Relaxed structures: Fd-3m Si(111) on Pnma SrIn2O4(100)

6 cells of Si(111) on 2 of SrIn2O4(100), with [1-21] along [010]; the film is strained by +0.0% and −1.5% in the plane and +0.4% along its normal. The learned potential PET-MAD placed the film on the substrate, for up to three pairs of terminations. DFT then relaxed up to 6 Å on each side of the interface, with the rest of the substrate held and the rest of the film rigid, and the same atoms of each slab alone.

The interface (H6In32O64Si96Sr16), relaxed in r2SCAN+rVV10:
214
Lattice="6.5497 0 0 0 11.516 0 0 0 60.48" pbc="T T F"
O 2.456 7.837 7.845
O 5.731 7.837 7.845
Sr 0.819 9.394 8.051
Sr 4.094 9.394 8.051
Sr 2.459 3.89 8.341
Sr 5.734 3.89 8.341
O 0.819 2.052 8.576
O 4.094 2.052 8.576
O 0.818 5.404 9.305
O 4.093 5.404 9.305
O 2.456 10.637 9.63
O 5.731 10.637 9.63
In 2.455 6.967 9.705
In 5.73 6.967 9.705
In 2.456 1.247 9.827
In 5.731 1.247 9.827
O 0.818 8.213 10.434
O 4.092 8.213 10.434
O 2.456 3.24 10.803
O 5.731 3.24 10.803
In 0.819 10.217 11.19
In 4.094 10.217 11.19
O 0.819 0.823 11.312
O 4.094 0.823 11.312
In 0.818 4.53 11.349
In 4.093 4.53 11.349
O 2.456 5.982 11.69
O 5.731 5.982 11.69
O 2.456 9.622 12.56
O 5.731 9.622 12.56
Sr 0.819 7.515 12.922
Sr 4.093 7.515 12.922
Sr 2.456 1.757 13.036
Sr 5.731 1.757 13.036
O 0.819 3.833 13.403
O 4.093 3.833 13.403
O 0.819 0.241 14.242
O 4.093 0.241 14.242
O 2.456 6.619 14.642
O 5.731 6.619 14.642
In 2.456 10.292 14.638
In 5.731 10.292 14.638
In 2.456 4.477 14.749
In 5.731 4.477 14.749
O 0.819 9.013 15.216
O 4.093 9.013 15.216
O 2.456 2.503 15.656
O 5.731 2.503 15.656
In 0.819 7.039 16.123
In 4.093 7.039 16.123
In 0.819 1.224 16.234
In 4.093 1.224 16.234
O 0.819 4.897 16.23
O 4.093 4.897 16.23
O 2.456 11.275 16.63
O 5.731 11.275 16.63
O 2.456 7.683 17.469
O 5.731 7.683 17.469
Sr 0.819 9.759 17.836
Sr 4.093 9.759 17.836
Sr 2.456 4.001 17.95
Sr 5.731 4.001 17.95
O 0.819 1.925 18.318
O 4.093 1.925 18.318
O 0.819 5.517 19.157
O 4.093 5.517 19.157
In 2.456 6.982 19.552
In 5.731 6.982 19.552
O 2.456 10.655 19.557
O 5.731 10.655 19.557
In 2.456 1.281 19.663
In 5.731 1.281 19.663
O 0.819 8.261 20.131
O 4.093 8.261 20.131
O 2.456 3.255 20.571
O 5.731 3.255 20.571
In 0.819 10.235 21.038
In 4.093 10.235 21.038
O 0.819 0.861 21.145
O 4.093 0.861 21.145
In 0.819 4.534 21.149
In 4.093 4.534 21.149
O 2.45 6.012 21.539
O 5.731 6.009 21.548
O 2.445 9.608 22.334
O 5.749 9.667 22.39
Sr 0.811 7.498 22.734
Sr 4.088 7.489 22.736
Sr 5.736 1.718 22.829
Sr 2.461 1.797 22.837
O 0.809 3.812 23.174
O 4.076 3.979 23.275
O 4.08 0.174 24.238
O 0.879 0.244 24.324
In 2.437 10.236 24.389
In 5.738 4.468 24.589
O 2.51 6.62 24.581
O 5.612 6.621 24.601
In 5.772 10.238 24.561
In 2.444 4.475 24.683
O 0.857 8.895 24.839
O 4.073 9.006 24.763
O 2.529 2.438 25.187
O 5.611 2.434 25.156
O 0.774 4.795 25.882
In 0.794 6.994 25.932
In 4.094 1.334 26.046
In 4.055 7.275 25.985
In 0.784 1.672 26.052
O 3.926 4.936 26.479
O 5.932 10.874 26.622
O 1.703 10.473 27.784
Si 0.074 10.529 28.049
Si 3.889 4.695 28.134
Si 0.634 2.674 28.423
Si 3.934 8.302 28.382
Si 3.95 0.924 28.529
Si 0.642 6.663 28.451
Si 2.947 10.373 28.889
Si 6.067 4.668 28.996
Si 2.808 2.825 29.154
Si 2.804 6.492 29.239
Si 6.069 8.534 29.199
Si 6.096 0.875 29.357
Si 2.698 10.407 31.333
Si 6.018 4.671 31.402
Si 2.76 2.792 31.505
Si 6.014 8.542 31.532
Si 6.014 0.824 31.642
Si 2.753 6.561 31.561
Si 1.698 0.824 32.276
Si 4.945 2.786 32.307
Si 1.632 4.665 32.306
Si 4.961 6.583 32.288
Si 1.669 8.518 32.285
Si 4.869 10.423 32.294
Si 1.667 0.835 34.646
Si 4.942 2.754 34.646
Si 1.667 4.674 34.646
Si 4.942 6.593 34.646
Si 1.667 8.512 34.646
Si 4.942 10.432 34.646
Si 3.86 0.835 35.443
Si 0.585 2.754 35.443
Si 3.86 4.674 35.443
Si 0.585 6.593 35.443
Si 3.86 8.512 35.443
Si 0.585 10.431 35.443
Si 3.85 0.835 37.796
Si 0.576 2.754 37.796
Si 3.85 4.674 37.796
Si 0.576 6.593 37.796
Si 3.85 8.512 37.796
Si 0.576 10.432 37.796
Si 6.043 0.835 38.593
Si 2.768 2.754 38.593
Si 6.043 4.674 38.593
Si 2.768 6.593 38.593
Si 6.043 8.512 38.593
Si 2.768 10.431 38.593
Si 6.034 0.835 40.946
Si 2.759 2.754 40.946
Si 6.034 4.674 40.946
Si 2.759 6.593 40.946
Si 6.034 8.512 40.946
Si 2.759 10.432 40.946
Si 1.676 0.835 41.742
Si 4.951 2.754 41.742
Si 1.676 4.674 41.742
Si 4.951 6.593 41.742
Si 1.676 8.512 41.742
Si 4.951 10.431 41.742
Si 1.667 0.835 44.095
Si 4.942 2.754 44.095
Si 1.667 4.674 44.095
Si 4.942 6.593 44.095
Si 1.667 8.512 44.095
Si 4.942 10.432 44.095
Si 3.86 0.835 44.892
Si 0.585 2.754 44.892
Si 3.86 4.674 44.892
Si 0.585 6.593 44.892
Si 3.86 8.512 44.892
Si 0.585 10.431 44.892
Si 3.869 0.84 47.239
Si 0.595 2.759 47.239
Si 3.869 4.678 47.239
Si 0.595 6.598 47.239
Si 3.869 8.517 47.239
Si 0.595 10.436 47.239
Si 6.064 0.84 48.029
Si 2.789 2.759 48.029
Si 6.064 4.678 48.029
Si 2.789 6.598 48.029
Si 6.064 8.517 48.029
Si 2.789 10.436 48.029
Si 6.064 0.843 50.377
Si 2.789 2.763 50.377
Si 6.064 4.682 50.377
Si 2.789 6.601 50.377
Si 6.064 8.521 50.377
Si 2.789 10.44 50.377
Si 1.709 0.844 51.145
Si 4.984 2.763 51.145
Si 1.709 4.683 51.145
Si 4.984 6.602 51.145
Si 1.709 8.521 51.145
Si 4.984 10.441 51.145
H 1.716 0.845 52.64
H 4.991 2.764 52.64
H 1.716 4.684 52.64
H 4.991 6.603 52.64
H 1.716 8.523 52.64
H 4.991 10.442 52.64

The strained slab of Fd-3m Si(111) alone (H6Si96), relaxed in r2SCAN+rVV10:
102
Lattice="6.5497 0 0 0 11.516 0 0 0 38.4" pbc="T T F"
Si 3.834 4.679 6.75
Si 0.558 10.438 6.75
Si 3.833 0.843 7.646
Si 0.558 2.758 7.647
Si 0.559 6.601 7.647
Si 3.833 8.517 7.647
Si 6.108 0.699 7.949
Si 2.834 2.902 7.947
Si 5.866 4.68 7.936
Si 2.835 6.457 7.95
Si 6.109 8.66 7.948
Si 2.59 10.438 7.936
Si 6.041 0.834 10.337
Si 2.767 2.76 10.335
Si 6.035 4.676 10.332
Si 2.768 6.592 10.337
Si 6.043 8.518 10.336
Si 2.76 10.434 10.332
Si 1.686 0.842 11.132
Si 4.961 2.752 11.132
Si 1.676 4.676 11.132
Si 4.963 6.6 11.132
Si 1.687 8.51 11.132
Si 4.95 10.434 11.132
Si 1.685 0.838 13.487
Si 4.96 2.757 13.487
Si 1.685 4.676 13.487
Si 4.96 6.596 13.487
Si 1.685 8.515 13.487
Si 4.96 10.434 13.487
Si 3.877 0.837 14.283
Si 0.602 2.757 14.283
Si 3.877 4.676 14.283
Si 0.602 6.595 14.283
Si 3.877 8.515 14.283
Si 0.602 10.434 14.283
Si 3.868 0.838 16.636
Si 0.593 2.757 16.636
Si 3.868 4.676 16.636
Si 0.593 6.596 16.636
Si 3.868 8.515 16.636
Si 0.593 10.434 16.636
Si 6.061 0.837 17.433
Si 2.786 2.757 17.433
Si 6.061 4.676 17.433
Si 2.786 6.595 17.433
Si 6.061 8.515 17.433
Si 2.786 10.434 17.433
Si 6.051 0.838 19.786
Si 2.776 2.757 19.786
Si 6.051 4.676 19.786
Si 2.776 6.596 19.786
Si 6.051 8.515 19.786
Si 2.776 10.434 19.786
Si 1.694 0.837 20.583
Si 4.969 2.757 20.583
Si 1.694 4.676 20.583
Si 4.969 6.595 20.583
Si 1.694 8.515 20.583
Si 4.969 10.434 20.583
Si 1.685 0.838 22.936
Si 4.96 2.757 22.936
Si 1.685 4.676 22.936
Si 4.96 6.596 22.936
Si 1.685 8.515 22.936
Si 4.96 10.434 22.936
Si 3.877 0.837 23.732
Si 0.602 2.757 23.732
Si 3.877 4.676 23.732
Si 0.602 6.595 23.732
Si 3.877 8.515 23.732
Si 0.602 10.434 23.732
Si 3.887 0.842 26.079
Si 0.612 2.761 26.079
Si 3.887 4.681 26.079
Si 0.612 6.6 26.079
Si 3.887 8.519 26.079
Si 0.612 10.439 26.079
Si 6.081 0.842 26.869
Si 2.806 2.761 26.869
Si 6.081 4.681 26.869
Si 2.806 6.6 26.869
Si 6.081 8.52 26.869
Si 2.806 10.439 26.869
Si 6.082 0.846 29.217
Si 2.807 2.765 29.217
Si 6.082 4.684 29.217
Si 2.807 6.604 29.217
Si 6.082 8.523 29.217
Si 2.807 10.443 29.217
Si 1.726 0.847 29.985
Si 5.001 2.766 29.985
Si 1.726 4.685 29.985
Si 5.001 6.604 29.985
Si 1.726 8.524 29.985
Si 5.001 10.443 29.985
H 1.734 0.848 31.48
H 5.009 2.767 31.48
H 1.734 4.686 31.48
H 5.009 6.606 31.48
H 1.734 8.525 31.48
H 5.009 10.444 31.48

The interface (H6In32O64Si96Sr16), relaxed in r2SCAN+rVV10:
214
Lattice="6.5497 0 0 0 11.516 0 0 0 60.48" pbc="T T F"
O 0.819 0.139 7.544
O 4.093 0.139 7.544
O 2.46 6.462 7.882
O 5.735 6.462 7.882
In 2.456 10.403 8
In 5.73 10.403 8
In 2.457 4.5 8.307
In 5.732 4.5 8.307
O 0.818 9.115 8.563
O 4.093 9.115 8.563
O 2.458 2.586 8.94
O 5.732 2.586 8.94
In 0.822 7.116 9.21
In 4.097 7.116 9.21
In 0.819 1.242 9.422
In 4.093 1.242 9.422
O 0.82 4.905 9.621
O 4.095 4.905 9.621
O 2.456 11.381 9.97
O 5.731 11.381 9.97
O 2.458 7.653 10.688
O 5.733 7.653 10.688
Sr 0.818 9.754 11.102
Sr 4.093 9.754 11.102
Sr 2.456 3.985 11.347
Sr 5.731 3.985 11.347
O 0.819 1.95 11.573
O 4.094 1.95 11.573
O 0.818 5.511 12.458
O 4.093 5.511 12.458
In 2.456 6.982 12.805
In 5.731 6.982 12.805
O 2.456 10.655 12.81
O 5.731 10.655 12.81
In 2.456 1.281 12.917
In 5.731 1.281 12.917
O 0.819 8.261 13.384
O 4.093 8.261 13.384
O 2.456 3.255 13.824
O 5.731 3.255 13.824
In 0.819 10.235 14.291
In 4.093 10.235 14.291
O 0.819 0.861 14.398
O 4.093 0.861 14.398
In 0.819 4.534 14.402
In 4.093 4.534 14.402
O 2.456 5.999 14.798
O 5.731 5.999 14.798
O 2.456 9.591 15.637
O 5.731 9.591 15.637
Sr 0.819 7.515 16.004
Sr 4.093 7.515 16.004
Sr 2.456 1.757 16.118
Sr 5.731 1.757 16.118
O 0.819 3.833 16.485
O 4.093 3.833 16.485
O 0.819 0.241 17.325
O 4.093 0.241 17.325
O 2.456 6.619 17.724
O 5.731 6.619 17.724
In 2.456 10.292 17.72
In 5.731 10.292 17.72
In 2.456 4.477 17.831
In 5.731 4.477 17.831
O 0.819 9.013 18.298
O 4.093 9.013 18.298
O 2.456 2.503 18.738
O 5.731 2.503 18.738
In 0.819 7.039 19.206
In 4.093 7.039 19.206
In 0.819 1.224 19.317
In 4.093 1.224 19.317
O 0.819 4.897 19.312
O 4.093 4.897 19.312
O 2.456 11.275 19.712
O 5.731 11.275 19.712
O 2.456 7.683 20.551
O 5.731 7.683 20.551
Sr 0.799 9.766 20.871
Sr 4.092 9.764 20.872
Sr 2.441 3.985 21.025
Sr 5.737 3.958 21.039
O 0.812 1.933 21.476
O 4.082 1.945 21.473
O 4.07 5.49 22.221
O 0.816 5.472 22.322
O 2.422 10.691 22.548
In 5.715 6.947 22.589
In 2.425 6.972 22.61
O 5.712 10.714 22.607
In 2.442 1.285 22.8
In 5.706 1.335 22.938
O 0.773 8.229 23.107
O 4.083 8.216 23.096
O 5.734 3.353 23.699
O 2.462 3.283 23.819
In 0.813 10.192 24.003
In 4.02 10.163 23.994
In 4.096 4.613 24.177
O 4.048 0.777 24.326
O 0.794 0.812 24.363
In 0.805 4.565 24.403
O 2.461 6.044 24.675
O 5.67 6.017 24.683
O 2.393 9.458 25.226
O 5.664 9.573 25.338
Sr 0.683 7.625 25.697
Sr 3.943 7.708 25.863
Sr 2.462 1.957 25.958
Sr 5.733 0.332 26.309
O 1.276 4.067 26.623
O 4.594 2.313 26.943
Si 1.341 4.213 28.28
Si 4.736 6.116 28.388
Si 1.425 0.366 28.481
Si 4.685 2.401 28.577
Si 1.477 8.002 28.597
Si 4.69 9.964 29.045
Si 0.362 2.297 29.322
Si 3.533 4.307 29.263
Si 0.321 6.103 29.302
Si 0.424 9.948 29.323
Si 3.565 0.453 29.395
Si 3.64 7.941 29.367
Si 3.552 4.24 31.636
Si 0.3 2.336 31.674
Si 0.314 6.096 31.658
Si 3.602 8.074 31.739
Si 0.291 9.981 31.708
Si 3.579 0.412 31.752
Si 5.784 0.404 32.486
Si 2.48 2.344 32.494
Si 5.742 4.224 32.485
Si 2.489 6.138 32.488
Si 5.801 8.034 32.48
Si 2.499 9.994 32.487
Si 5.779 0.393 34.841
Si 2.504 2.312 34.841
Si 5.779 4.231 34.841
Si 2.504 6.151 34.841
Si 5.779 8.07 34.841
Si 2.504 9.989 34.841
Si 1.422 0.393 35.638
Si 4.696 2.312 35.638
Si 1.422 4.231 35.638
Si 4.696 6.151 35.638
Si 1.422 8.07 35.638
Si 4.696 9.989 35.638
Si 1.412 0.393 37.991
Si 4.687 2.312 37.991
Si 1.412 4.231 37.991
Si 4.687 6.151 37.991
Si 1.412 8.07 37.991
Si 4.687 9.989 37.991
Si 3.605 0.393 38.788
Si 0.33 2.312 38.788
Si 3.605 4.231 38.788
Si 0.33 6.151 38.788
Si 3.605 8.07 38.788
Si 0.33 9.989 38.788
Si 3.595 0.393 41.141
Si 0.321 2.312 41.141
Si 3.595 4.231 41.141
Si 0.321 6.151 41.141
Si 3.595 8.07 41.141
Si 0.321 9.989 41.141
Si 5.788 0.393 41.937
Si 2.513 2.312 41.937
Si 5.788 4.231 41.937
Si 2.513 6.151 41.937
Si 5.788 8.07 41.937
Si 2.513 9.989 41.937
Si 5.779 0.393 44.29
Si 2.504 2.312 44.29
Si 5.779 4.231 44.29
Si 2.504 6.151 44.29
Si 5.779 8.07 44.29
Si 2.504 9.989 44.29
Si 1.422 0.393 45.087
Si 4.696 2.312 45.087
Si 1.422 4.231 45.087
Si 4.696 6.151 45.087
Si 1.422 8.07 45.087
Si 4.696 9.989 45.087
Si 1.431 0.397 47.434
Si 4.706 2.317 47.434
Si 1.431 4.236 47.434
Si 4.706 6.155 47.434
Si 1.431 8.075 47.434
Si 4.706 9.994 47.434
Si 3.625 0.398 48.224
Si 0.35 2.317 48.224
Si 3.625 4.236 48.224
Si 0.35 6.155 48.224
Si 3.625 8.075 48.224
Si 0.35 9.994 48.224
Si 3.626 0.401 50.572
Si 0.351 2.321 50.572
Si 3.626 4.24 50.572
Si 0.351 6.159 50.572
Si 3.626 8.079 50.572
Si 0.351 9.998 50.572
Si 5.82 0.402 51.34
Si 2.546 2.321 51.34
Si 5.82 4.24 51.34
Si 2.546 6.16 51.34
Si 5.82 8.079 51.34
Si 2.546 9.998 51.34
H 5.828 0.403 52.835
H 2.553 2.322 52.835
H 5.828 4.242 52.835
H 2.553 6.161 52.835
H 5.828 8.08 52.835
H 2.553 10 52.835
